Relaxed structures from a DFT study of an adlayer of chd on Ir(211)

They can include metastable forms and reference structures, such as a clean host or a free molecule. Learned potentials proposed many of the starting structures, and made any amorphous part.

A slab (C36H48Ir120), relaxed in rev-vdW-DF2 with the first 60 atoms held:
204
Lattice="13.643 0 0 -2.7286 13.3674 0 0 0 27.5" pbc="T T F"
Ir 6.822 0 6
Ir -0.273 1.337 6
Ir 6.276 2.674 6
Ir -0.819 4.01 6
Ir 5.73 5.347 6
Ir -1.364 6.684 6
Ir 5.184 8.02 6
Ir -1.91 9.357 6
Ir 4.639 10.694 6
Ir -2.456 12.031 6
Ir 2.183 0.446 6.788
Ir 8.732 1.782 6.788
Ir 1.637 3.119 6.788
Ir 8.186 4.456 6.788
Ir 1.091 5.792 6.788
Ir 7.64 7.129 6.788
Ir 0.546 8.466 6.788
Ir 7.094 9.803 6.788
Ir 0 11.139 6.788
Ir 6.549 12.476 6.788
Ir 11.187 0.891 7.575
Ir 4.093 2.228 7.575
Ir 10.642 3.565 7.575
Ir 3.547 4.901 7.575
Ir 10.096 6.238 7.575
Ir 3.002 7.575 7.575
Ir 9.55 8.912 7.575
Ir 2.456 10.248 7.575
Ir 9.004 11.585 7.575
Ir 1.91 12.922 7.575
Ir 0 0 8.363
Ir 6.549 1.337 8.363
Ir -0.546 2.674 8.363
Ir 6.003 4.01 8.363
Ir -1.091 5.347 8.363
Ir 5.457 6.684 8.363
Ir -1.637 8.02 8.363
Ir 4.912 9.357 8.363
Ir -2.183 10.694 8.363
Ir 4.366 12.031 8.363
Ir 9.004 0.446 9.151
Ir 1.91 1.782 9.151
Ir 8.459 3.119 9.151
Ir 1.364 4.456 9.151
Ir 7.913 5.792 9.151
Ir 0.819 7.129 9.151
Ir 7.367 8.466 9.151
Ir 0.273 9.803 9.151
Ir 6.822 11.139 9.151
Ir -0.273 12.476 9.151
Ir 4.366 0.891 9.938
Ir 10.914 2.228 9.938
Ir 3.82 3.565 9.938
Ir 10.369 4.901 9.938
Ir 3.274 6.238 9.938
Ir 9.823 7.575 9.938
Ir 2.729 8.912 9.938
Ir 9.277 10.248 9.938
Ir 2.183 11.585 9.938
Ir 8.732 12.922 9.938
Ir 13.348 1.348 10.703
Ir 6.256 2.671 10.704
Ir 12.799 4.001 10.708
Ir 5.707 5.353 10.725
Ir 12.256 6.671 10.71
Ir 5.166 8.011 10.726
Ir 11.718 9.346 10.695
Ir 4.615 10.69 10.718
Ir 11.161 12.023 10.69
Ir 4.067 13.363 10.722
Ir 2.162 0.444 11.445
Ir 0.521 8.45 11.45
Ir -0.015 11.133 11.447
Ir 8.709 1.765 11.519
Ir 1.613 3.132 11.48
Ir 8.156 4.444 11.473
Ir 1.062 5.771 11.473
Ir 7.602 7.13 11.48
Ir 7.073 9.787 11.486
Ir 6.528 12.483 11.507
Ir 11.182 0.868 12.295
Ir 4.112 2.228 12.282
Ir 10.638 3.548 12.27
Ir 3.551 4.907 12.267
Ir 10.102 6.254 12.26
Ir 3.012 7.601 12.3
Ir 9.537 8.93 12.305
Ir 2.467 10.264 12.314
Ir 8.994 11.587 12.297
Ir 1.926 12.923 12.34
Ir 0.01 0.002 13.025
Ir 6.532 1.353 13.064
Ir 13.067 2.681 13.113
Ir 6.01 4.003 13.08
Ir 12.543 5.328 13.117
Ir 11.984 8.026 13.096
Ir 4.91 9.377 13.088
Ir -2.183 10.691 13.064
Ir 4.361 12.01 13.108
Ir 5.494 6.672 13.319
Ir 1.854 1.771 13.719
Ir 0.763 7.096 13.75
Ir 0.189 9.791 13.721
Ir -0.303 12.461 13.749
Ir 7.958 5.773 13.768
Ir 6.821 11.135 13.791
Ir 8.92 0.401 13.948
Ir 8.454 3.135 13.884
Ir 1.294 4.417 13.949
Ir 7.364 8.476 13.92
Ir 10.861 2.23 14.543
Ir 3.797 3.592 14.54
Ir 10.373 4.938 14.548
Ir 3.113 6.252 14.505
Ir 4.137 0.914 14.642
Ir 9.789 7.529 14.564
Ir 2.535 8.857 14.625
Ir 9.293 10.257 14.603
Ir 2.061 11.566 14.609
Ir 8.924 12.981 14.631
H 1.238 1.182 15.506
C 5.56 6.829 15.455
H 5.943 0.932 15.706
C 6.234 8.135 15.739
H 5.522 8.973 15.652
H -2.2 12.803 15.661
H 7.242 5.534 15.814
H 4.475 6.92 15.829
C 7.961 0.2 15.935
H 5.663 4.749 15.947
C 8.438 2.972 16.026
H -0.985 7.373 15.986
C 10.499 12.408 16.037
H 5.091 12.496 16.036
C 1.444 4.098 16.131
C 9.282 0.663 16.159
C 6.193 5.675 16.196
H 11.449 10.45 16.184
H 4.566 10.709 16.234
C 10.483 10.96 16.224
C 9.623 2.083 16.281
H 6.324 3.11 16.279
C 6.818 1.032 16.416
H -0.187 2.711 16.448
H 8.623 3.981 16.397
C 2.901 4.159 16.433
H 0.451 8.84 16.428
C 1.412 9.352 16.433
C 1.634 1.558 16.503
C 3.167 1.608 16.524
H 0.911 4.994 16.48
C 10.601 7.068 16.484
C 1.385 10.817 16.538
H 7.284 13.304 16.486
C 3.696 2.979 16.648
C 10.602 5.571 16.576
C 7.145 2.492 16.651
C 2.611 11.53 16.717
C 9.562 13.227 16.732
C 0.857 2.848 16.774
C 11.96 7.67 16.792
C 2.599 8.642 16.801
H -1.729 8.767 16.794
C 9.33 10.342 16.801
H 0.431 11.292 16.79
H 12.552 0.911 16.878
H 3.288 5.092 16.871
H 9.633 5.22 16.974
C 6.93 8.213 17.036
H 7.373 11.292 16.952
H 10.275 2.341 17.135
H 9.794 7.495 17.114
H 2.457 7.589 17.074
C 3.891 10.791 17.104
H 2.503 12.534 17.126
H 1.289 0.759 17.179
H 4.633 3.098 17.196
H 9.475 9.337 17.199
H 3.6 0.923 17.272
H 11.746 3.85 17.347
C 11.697 4.941 17.345
H 7.365 9.173 17.277
H 6.459 0.579 17.357
C 8.299 11.19 17.547
C 3.621 9.381 17.629
H 7.222 2.673 17.745
C 6.301 5.911 17.702
H 4.563 8.819 17.709
H 0.839 3.035 17.869
H 4.43 11.373 17.872
C 8.844 12.576 17.896
C 6.94 7.239 17.964
C -1.091 5.649 18.105
C -1.12 7.148 18.122
H 6.879 5.093 18.167
H 5.295 5.867 18.172
H -0.105 7.551 18.285
H 8.043 13.215 18.302
H 8.013 10.675 18.48
H -0.36 5.13 18.733
H 3.21 9.445 18.658
H 9.59 12.474 18.709
H 7.396 7.423 18.941
H 11.914 7.514 18.972

A slab (C36H48Ir120), relaxed in rev-vdW-DF2 with the first 60 atoms held:
204
Lattice="13.643 0 0 -2.7286 13.3674 0 0 0 27.5" pbc="T T F"
Ir 6.822 0 6
Ir -0.273 1.337 6
Ir 6.276 2.674 6
Ir -0.819 4.01 6
Ir 5.73 5.347 6
Ir -1.364 6.684 6
Ir 5.184 8.02 6
Ir -1.91 9.357 6
Ir 4.639 10.694 6
Ir -2.456 12.031 6
Ir 2.183 0.446 6.788
Ir 8.732 1.782 6.788
Ir 1.637 3.119 6.788
Ir 8.186 4.456 6.788
Ir 1.091 5.792 6.788
Ir 7.64 7.129 6.788
Ir 0.546 8.466 6.788
Ir 7.094 9.803 6.788
Ir 0 11.139 6.788
Ir 6.549 12.476 6.788
Ir 11.187 0.891 7.575
Ir 4.093 2.228 7.575
Ir 10.642 3.565 7.575
Ir 3.547 4.901 7.575
Ir 10.096 6.238 7.575
Ir 3.002 7.575 7.575
Ir 9.55 8.912 7.575
Ir 2.456 10.248 7.575
Ir 9.004 11.585 7.575
Ir 1.91 12.922 7.575
Ir 0 0 8.363
Ir 6.549 1.337 8.363
Ir -0.546 2.674 8.363
Ir 6.003 4.01 8.363
Ir -1.091 5.347 8.363
Ir 5.457 6.684 8.363
Ir -1.637 8.02 8.363
Ir 4.912 9.357 8.363
Ir -2.183 10.694 8.363
Ir 4.366 12.031 8.363
Ir 9.004 0.446 9.151
Ir 1.91 1.782 9.151
Ir 8.459 3.119 9.151
Ir 1.364 4.456 9.151
Ir 7.913 5.792 9.151
Ir 0.819 7.129 9.151
Ir 7.367 8.466 9.151
Ir 0.273 9.803 9.151
Ir 6.822 11.139 9.151
Ir -0.273 12.476 9.151
Ir 4.366 0.891 9.938
Ir 10.914 2.228 9.938
Ir 3.82 3.565 9.938
Ir 10.369 4.901 9.938
Ir 3.274 6.238 9.938
Ir 9.823 7.575 9.938
Ir 2.729 8.912 9.938
Ir 9.277 10.248 9.938
Ir 2.183 11.585 9.938
Ir 8.732 12.922 9.938
Ir 13.342 1.346 10.717
Ir 6.259 2.668 10.712
Ir 12.8 4.003 10.719
Ir 5.708 5.349 10.732
Ir 12.26 6.679 10.715
Ir 5.168 8.006 10.726
Ir 11.727 9.356 10.705
Ir 4.612 10.693 10.72
Ir 11.165 12.021 10.711
Ir 4.076 13.365 10.718
Ir 2.147 0.444 11.452
Ir 8.709 1.777 11.5
Ir 1.608 3.129 11.479
Ir 8.157 4.439 11.479
Ir 1.061 5.781 11.477
Ir 7.602 7.131 11.481
Ir 0.527 8.465 11.48
Ir 7.069 9.784 11.469
Ir -0.023 11.122 11.472
Ir 6.524 12.48 11.472
Ir 11.178 0.901 12.29
Ir 4.101 2.267 12.278
Ir 10.635 3.552 12.299
Ir 3.544 4.905 12.29
Ir 10.108 6.243 12.269
Ir 3.02 7.556 12.289
Ir 9.561 8.921 12.272
Ir 2.458 10.262 12.296
Ir 9.012 11.586 12.264
Ir 1.923 12.917 12.271
Ir 13.628 0.007 13.095
Ir 6.542 1.339 13.095
Ir 13.06 2.669 13.131
Ir 6 4.02 13.105
Ir 12.538 5.336 13.11
Ir 11.992 8.037 13.098
Ir 4.883 9.364 13.074
Ir 11.448 10.681 13.132
Ir 4.376 12.022 13.132
Ir 5.479 6.685 13.35
Ir 1.87 1.75 13.749
Ir 0.78 7.12 13.745
Ir -0.32 12.496 13.746
Ir 7.949 5.772 13.759
Ir 6.812 11.134 13.757
Ir 8.988 0.404 13.873
Ir 8.423 3.123 13.869
Ir 1.298 4.431 13.874
Ir 7.35 8.508 13.915
Ir 0.226 9.8 13.913
Ir 4.266 0.873 14.465
Ir 9.739 7.545 14.538
Ir 2.622 8.873 14.532
Ir 8.737 12.868 14.537
Ir 3.76 3.471 14.595
Ir 10.371 4.957 14.573
Ir 3.112 6.185 14.603
Ir 9.216 10.26 14.59
Ir 2.098 11.634 14.565
Ir 10.827 2.207 14.655
C 5.582 6.911 15.488
H 5.391 9.056 15.577
C 6.159 8.275 15.73
H 7.413 5.875 15.815
H 4.5 6.928 15.886
H 6.726 0.035 16.022
C 8.849 0.303 16.015
H 6.152 2.27 16.01
C 8.174 3.033 15.993
C 1.002 4.67 15.987
H 5.983 4.838 16.01
H -1.158 7.459 16.048
H -2.044 12.281 15.985
H 1.749 1.619 16.102
H 0.135 5.34 16.061
C 0.547 9.894 16.121
C 6.364 5.845 16.228
H 7.959 4.064 16.279
H 6.4 12.637 16.277
C 9.886 1.282 16.439
C 9.539 2.652 16.428
H -0.182 2.915 16.448
C 2.266 5.378 16.394
C 1.623 8.889 16.395
C 0.96 11.279 16.382
C 10.419 7.111 16.481
H -0.469 9.657 16.457
H 0.165 12.021 16.503
C 9.508 12.423 16.452
H 0.177 0.506 16.573
C 7.468 0.622 16.578
C 7.095 2.114 16.563
C 3.395 4.475 16.64
C 10.481 5.625 16.617
H 1.184 7.896 16.565
C 9.243 10.961 16.622
C 3.257 3.05 16.657
H 11.615 8.87 16.682
H 4.154 10.521 16.693
C 2.296 11.634 16.746
C 10.953 12.796 16.722
C 0.736 3.412 16.809
C 11.734 7.788 16.79
H 8.171 10.794 16.817
C 1.896 2.418 16.863
H 9.503 5.22 16.939
H 9.565 7.542 17.045
C 6.795 8.482 17.045
H 10.665 0.981 17.142
H 4.091 2.508 17.119
H 10.067 3.306 17.117
H 4.292 4.907 17.08
H 2.161 6.203 17.118
H 2.423 12.66 17.101
H 8.853 12.997 17.13
H 7.075 9.507 17.296
C 3.261 10.621 17.333
C 11.56 5.11 17.492
C 2.579 9.261 17.532
H 7.451 0.252 17.624
H 6.907 2.453 17.603
H 11.707 4.029 17.558
C 6.514 6.113 17.731
H 3.335 8.47 17.672
C 10.037 10.304 17.676
H 1.893 1.887 17.834
H 0.527 3.759 17.841
H 9.762 9.28 17.941
C 6.929 7.528 17.983
C -2.276 12.369 18.136
H 7.247 5.404 18.157
C -1.408 7.401 18.185
H 5.566 5.903 18.268
C 12.317 5.908 18.269
H 3.622 10.999 18.306
H -1.186 12.495 18.268
H -0.419 7.855 18.377
C 10.97 10.948 18.405
H 1.983 9.3 18.468
H 10.903 13.034 18.893
H -0.607 5.46 18.962
H 7.32 7.786 18.972
H 11.562 7.802 18.97
H 11.447 10.432 19.244

A slab (C42H56Ir120), relaxed in rev-vdW-DF2 with the first 60 atoms held:
218
Lattice="13.643 0 0 -2.7286 13.3674 0 0 0 27.5" pbc="T T F"
Ir 6.822 0 6
Ir -0.273 1.337 6
Ir 6.276 2.674 6
Ir -0.819 4.01 6
Ir 5.73 5.347 6
Ir -1.364 6.684 6
Ir 5.184 8.02 6
Ir -1.91 9.357 6
Ir 4.639 10.694 6
Ir -2.456 12.031 6
Ir 2.183 0.446 6.788
Ir 8.732 1.782 6.788
Ir 1.637 3.119 6.788
Ir 8.186 4.456 6.788
Ir 1.091 5.792 6.788
Ir 7.64 7.129 6.788
Ir 0.546 8.466 6.788
Ir 7.094 9.803 6.788
Ir 0 11.139 6.788
Ir 6.549 12.476 6.788
Ir 11.187 0.891 7.575
Ir 4.093 2.228 7.575
Ir 10.642 3.565 7.575
Ir 3.547 4.901 7.575
Ir 10.096 6.238 7.575
Ir 3.002 7.575 7.575
Ir 9.55 8.912 7.575
Ir 2.456 10.248 7.575
Ir 9.004 11.585 7.575
Ir 1.91 12.922 7.575
Ir 0 0 8.363
Ir 6.549 1.337 8.363
Ir -0.546 2.674 8.363
Ir 6.003 4.01 8.363
Ir -1.091 5.347 8.363
Ir 5.457 6.684 8.363
Ir -1.637 8.02 8.363
Ir 4.912 9.357 8.363
Ir -2.183 10.694 8.363
Ir 4.366 12.031 8.363
Ir 9.004 0.446 9.151
Ir 1.91 1.782 9.151
Ir 8.459 3.119 9.151
Ir 1.364 4.456 9.151
Ir 7.913 5.792 9.151
Ir 0.819 7.129 9.151
Ir 7.367 8.466 9.151
Ir 0.273 9.803 9.151
Ir 6.822 11.139 9.151
Ir -0.273 12.476 9.151
Ir 4.366 0.891 9.938
Ir 10.914 2.228 9.938
Ir 3.82 3.565 9.938
Ir 10.369 4.901 9.938
Ir 3.274 6.238 9.938
Ir 9.823 7.575 9.938
Ir 2.729 8.912 9.938
Ir 9.277 10.248 9.938
Ir 2.183 11.585 9.938
Ir 8.732 12.922 9.938
Ir 13.353 1.346 10.705
Ir 6.253 2.673 10.706
Ir 12.804 4.005 10.711
Ir 5.707 5.351 10.735
Ir 12.258 6.677 10.7
Ir 5.163 8.001 10.731
Ir 11.723 9.357 10.696
Ir 4.614 10.687 10.711
Ir 11.163 12.029 10.705
Ir 4.068 13.363 10.717
Ir 2.16 0.441 11.449
Ir 8.701 1.775 11.494
Ir 1.614 3.131 11.476
Ir 8.149 4.426 11.502
Ir 1.071 5.783 11.468
Ir 7.601 7.13 11.48
Ir 0.531 8.454 11.45
Ir 7.064 9.787 11.471
Ir -0.025 11.137 11.453
Ir 6.525 12.481 11.474
Ir 11.175 0.907 12.273
Ir 4.097 2.23 12.287
Ir 10.636 3.57 12.292
Ir 3.546 4.909 12.315
Ir 10.097 6.245 12.257
Ir 3.021 7.575 12.337
Ir 9.558 8.936 12.264
Ir 2.466 10.249 12.316
Ir 9.012 11.595 12.255
Ir 1.923 12.904 12.319
Ir 13.635 0.012 13.089
Ir 6.509 1.334 13.054
Ir 13.064 2.663 13.113
Ir 5.978 4.017 13.101
Ir 12.535 5.347 13.092
Ir 11.985 8.032 13.082
Ir 4.898 9.364 13.076
Ir 11.445 10.698 13.141
Ir 4.383 12.018 13.089
Ir 5.466 6.686 13.371
Ir 1.861 1.768 13.745
Ir 0.764 7.141 13.736
Ir 0.196 9.796 13.736
Ir 1.3 4.427 13.845
Ir 7.946 5.777 13.771
Ir 6.818 11.151 13.774
Ir -0.311 12.47 13.764
Ir 8.994 0.42 13.86
Ir 8.434 3.112 13.947
Ir 7.369 8.511 13.885
Ir 9.763 7.574 14.515
Ir 8.696 12.905 14.52
Ir 4.224 0.862 14.597
Ir 10.888 2.236 14.586
Ir 3.761 3.48 14.589
Ir 10.393 4.992 14.581
Ir 2.58 8.866 14.625
Ir 9.224 10.298 14.597
Ir 2.128 11.575 14.571
Ir 3.059 6.148 14.669
C 5.648 6.893 15.506
H 5.532 9.039 15.625
C 6.277 8.238 15.722
H 4.515 13.267 15.727
C 8.102 0.574 15.8
C 7.658 1.983 15.762
H 6.583 2.178 15.763
H -0.287 5.118 15.793
H 7.474 5.777 15.778
C 0.699 4.646 15.889
H 4.58 6.886 15.922
H -1.94 12.372 15.912
H 5.991 4.823 16.014
H -0.984 7.499 15.982
C 8.584 3.001 16.118
H 4.827 10.838 16.082
H 1.225 2.566 16.208
C 6.426 5.807 16.212
H 0.32 0.638 16.426
H -0.461 2.929 16.428
C 1.694 5.663 16.383
H 1.209 6.656 16.378
C 10.575 7.285 16.417
C 9.611 12.582 16.381
H 2.535 1.044 16.475
C 9.957 2.527 16.485
H -1.759 9.017 16.474
C 1.598 9.472 16.497
C 3.598 1.304 16.636
C 3.811 2.779 16.612
C 0.55 3.325 16.639
H 8.206 3.929 16.555
C 10.596 5.797 16.609
H 0.628 8.978 16.573
C 1.609 10.938 16.555
C 9.32 11.129 16.605
C 2.869 11.626 16.602
C -2.578 12.937 16.621
C 11.92 7.938 16.681
H 2.873 3.306 16.839
C 2.804 8.771 16.798
H 0.674 11.428 16.839
H 6.862 12.708 16.767
H 10.534 3.336 16.93
H 9.602 5.433 16.938
H 8.256 10.993 16.864
H 2.842 12.665 16.927
C 8.979 0.225 17.008
H 9.758 7.753 17.001
C 7.062 8.415 16.96
C 4.156 10.902 16.959
H 8.968 13.232 16.998
H 5.893 3.11 17.139
H 2.687 7.74 17.121
H 7.462 9.412 17.142
C 9.832 1.397 17.502
C 4.891 3.301 17.545
C 3.879 9.521 17.54
H 4.771 4.386 17.624
C 11.62 5.326 17.574
H 4.801 8.934 17.628
C 10.161 10.472 17.626
C 2.251 5.424 17.73
C 6.633 6.098 17.704
H 4.694 11.501 17.71
C 4.061 0.605 17.849
H 11.701 4.255 17.77
H 5.578 13.282 17.828
H 10.821 1.073 17.861
C 7.214 7.463 17.897
H 9.914 9.44 17.887
H 1.09 12.915 17.944
C -2.173 12.551 18.049
H 2.987 6.132 18.126
C -1.273 7.637 18.114
C 0.806 3.404 18.158
H 7.272 5.32 18.157
H 5.665 6.029 18.242
H -1.091 12.709 18.193
C 12.364 6.158 18.327
H -0.264 8.044 18.306
C 11.105 11.125 18.33
H 9.338 1.843 18.39
H 1.152 2.416 18.517
C 1.811 4.445 18.547
H 3.499 9.645 18.576
H -0.135 3.589 18.71
H 7.735 7.687 18.832
H 11.705 8.138 18.846
H -2.665 13.217 18.788
C 4.606 1.218 18.916
C 4.854 2.688 18.952
H -0.628 5.747 19.102
H -2.026 10.612 19.151
H 5.805 2.913 19.47
H 4.067 3.169 19.564
H 2.194 4.403 19.572
H 4.811 0.636 19.82

A slab (C42H56Ir120), relaxed in rev-vdW-DF2 with the first 60 atoms held:
218
Lattice="13.643 0 0 -2.7286 13.3674 0 0 0 27.5" pbc="T T F"
Ir 6.822 0 6
Ir -0.273 1.337 6
Ir 6.276 2.674 6
Ir -0.819 4.01 6
Ir 5.73 5.347 6
Ir -1.364 6.684 6
Ir 5.184 8.02 6
Ir -1.91 9.357 6
Ir 4.639 10.694 6
Ir -2.456 12.031 6
Ir 2.183 0.446 6.788
Ir 8.732 1.782 6.788
Ir 1.637 3.119 6.788
Ir 8.186 4.456 6.788
Ir 1.091 5.792 6.788
Ir 7.64 7.129 6.788
Ir 0.546 8.466 6.788
Ir 7.094 9.803 6.788
Ir 0 11.139 6.788
Ir 6.549 12.476 6.788
Ir 11.187 0.891 7.575
Ir 4.093 2.228 7.575
Ir 10.642 3.565 7.575
Ir 3.547 4.901 7.575
Ir 10.096 6.238 7.575
Ir 3.002 7.575 7.575
Ir 9.55 8.912 7.575
Ir 2.456 10.248 7.575
Ir 9.004 11.585 7.575
Ir 1.91 12.922 7.575
Ir 0 0 8.363
Ir 6.549 1.337 8.363
Ir -0.546 2.674 8.363
Ir 6.003 4.01 8.363
Ir -1.091 5.347 8.363
Ir 5.457 6.684 8.363
Ir -1.637 8.02 8.363
Ir 4.912 9.357 8.363
Ir -2.183 10.694 8.363
Ir 4.366 12.031 8.363
Ir 9.004 0.446 9.151
Ir 1.91 1.782 9.151
Ir 8.459 3.119 9.151
Ir 1.364 4.456 9.151
Ir 7.913 5.792 9.151
Ir 0.819 7.129 9.151
Ir 7.367 8.466 9.151
Ir 0.273 9.803 9.151
Ir 6.822 11.139 9.151
Ir -0.273 12.476 9.151
Ir 4.366 0.891 9.938
Ir 10.914 2.228 9.938
Ir 3.82 3.565 9.938
Ir 10.369 4.901 9.938
Ir 3.274 6.238 9.938
Ir 9.823 7.575 9.938
Ir 2.729 8.912 9.938
Ir 9.277 10.248 9.938
Ir 2.183 11.585 9.938
Ir 8.732 12.922 9.938
Ir 13.352 1.342 10.708
Ir 6.256 2.672 10.7
Ir 12.807 4.005 10.707
Ir 5.706 5.353 10.729
Ir 12.258 6.677 10.7
Ir 5.163 8.003 10.733
Ir 11.721 9.358 10.699
Ir 4.612 10.688 10.715
Ir 11.162 12.028 10.709
Ir 4.066 13.362 10.72
Ir 2.161 0.44 11.447
Ir 8.709 1.774 11.488
Ir 1.61 3.127 11.474
Ir 8.158 4.427 11.487
Ir 1.072 5.784 11.462
Ir 7.599 7.13 11.477
Ir 0.529 8.457 11.45
Ir 7.064 9.784 11.477
Ir -0.023 11.14 11.456
Ir 6.522 12.479 11.477
Ir 11.174 0.904 12.271
Ir 4.095 2.223 12.283
Ir 10.649 3.57 12.287
Ir 3.545 4.885 12.33
Ir 10.098 6.247 12.252
Ir 3.017 7.579 12.325
Ir 9.553 8.933 12.267
Ir 2.465 10.255 12.323
Ir 9.006 11.593 12.257
Ir 1.913 12.929 12.353
Ir 6.524 1.339 13.048
Ir 13.627 0.006 13.112
Ir 13.065 2.662 13.115
Ir 6.007 4.017 13.072
Ir 12.534 5.348 13.092
Ir 11.984 8.033 13.085
Ir 4.898 9.363 13.084
Ir 11.435 10.693 13.144
Ir 4.374 12.022 13.096
Ir 5.47 6.678 13.345
Ir 1.847 1.763 13.735
Ir 0.765 7.141 13.734
Ir 0.196 9.792 13.739
Ir 1.286 4.443 13.837
Ir 7.953 5.782 13.763
Ir 6.806 11.145 13.777
Ir -0.332 12.461 13.767
Ir 8.984 0.426 13.871
Ir 8.464 3.131 13.915
Ir 7.362 8.489 13.899
Ir 3.755 3.523 14.539
Ir 9.763 7.571 14.518
Ir 8.669 12.892 14.522
Ir 10.905 2.231 14.582
Ir 10.406 4.998 14.578
Ir 3.065 6.153 14.642
Ir 2.605 8.869 14.617
Ir 9.215 10.286 14.595
Ir 2.097 11.567 14.581
Ir 4.208 0.857 14.669
C 5.585 6.817 15.485
H 7.144 0.065 15.705
C 7.688 2.129 15.719
H 6.641 2.412 15.699
C 6.294 8.12 15.745
H 5.591 8.965 15.69
C 8.043 0.689 15.784
H 7.273 5.52 15.774
C 0.768 4.67 15.902
H -0.214 5.156 15.854
H 4.511 6.902 15.88
H 5.704 4.718 15.986
H -0.988 7.618 15.992
C 8.665 3.086 16.102
H 4.761 10.97 16.093
H 1.358 2.621 16.173
C 6.241 5.655 16.204
H 2.186 1.032 16.31
H -2.111 12.531 16.279
H -0.341 2.915 16.432
H 3.441 3.131 16.391
C 1.806 5.651 16.376
C 10.583 7.3 16.419
C 9.381 12.517 16.447
C 4.07 2.149 16.455
C 10.001 2.544 16.492
H 8.331 4.037 16.523
H 1.331 6.641 16.494
H -1.829 9.089 16.517
C 1.65 9.379 16.499
C 1.563 10.841 16.549
C 3.231 0.982 16.633
C 0.659 3.339 16.631
C 10.655 5.813 16.597
H 0.716 8.822 16.593
C 9.191 11.042 16.623
C 2.759 11.627 16.64
H -0.095 0.734 16.727
C 11.897 8.007 16.699
C 2.903 8.765 16.796
H 8.12 10.826 16.799
H 0.59 11.261 16.799
H 10.621 3.318 16.945
H 6.656 12.739 16.851
C 10.743 13.016 16.886
C 8.853 0.318 17.032
H 9.681 5.425 16.955
H 9.743 7.725 17.002
C 7.079 8.19 16.996
C 4.098 10.992 16.978
H 2.63 12.645 17.007
H 8.602 13.078 16.986
H 2.861 7.729 17.123
H 7.58 9.135 17.205
H 5.954 1.524 17.28
H 5.668 3.262 17.434
C 9.791 1.431 17.516
C 5.184 2.28 17.494
C 11.721 5.36 17.525
C 3.921 9.589 17.544
C 2.498 5.309 17.638
H 4.884 9.071 17.631
H 11.865 4.288 17.674
C 6.432 5.903 17.702
C 9.998 10.432 17.699
H 4.604 11.616 17.729
H 8.129 0.102 17.842
C 3.364 0.203 17.871
H 10.755 1.045 17.882
C 7.118 7.216 17.922
H 9.872 9.365 17.888
H 0.088 12.632 17.939
H 3.313 5.96 17.973
C 0.961 3.392 18.138
H 7.017 5.078 18.148
C -1.288 7.691 18.127
H 5.453 5.88 18.223
C -1.203 6.206 18.289
H -0.309 8.155 18.341
H 9.33 1.921 18.398
C 10.928 12.643 18.364
H 1.208 2.375 18.495
C 2.084 4.328 18.463
C 10.755 11.163 18.54
H 3.529 9.672 18.58
H 0.064 3.686 18.715
H -1.737 12.977 18.74
C 4.704 1.997 18.921
H 7.65 7.38 18.864
H 11.654 8.125 18.867
C 3.972 0.694 18.966
H -0.507 5.804 19.031
H 10.18 13.182 18.982
H 4.06 2.812 19.298
H 2.557 4.229 19.445
H 11.24 10.676 19.392
H 5.581 1.971 19.59
H 3.916 0.147 19.911
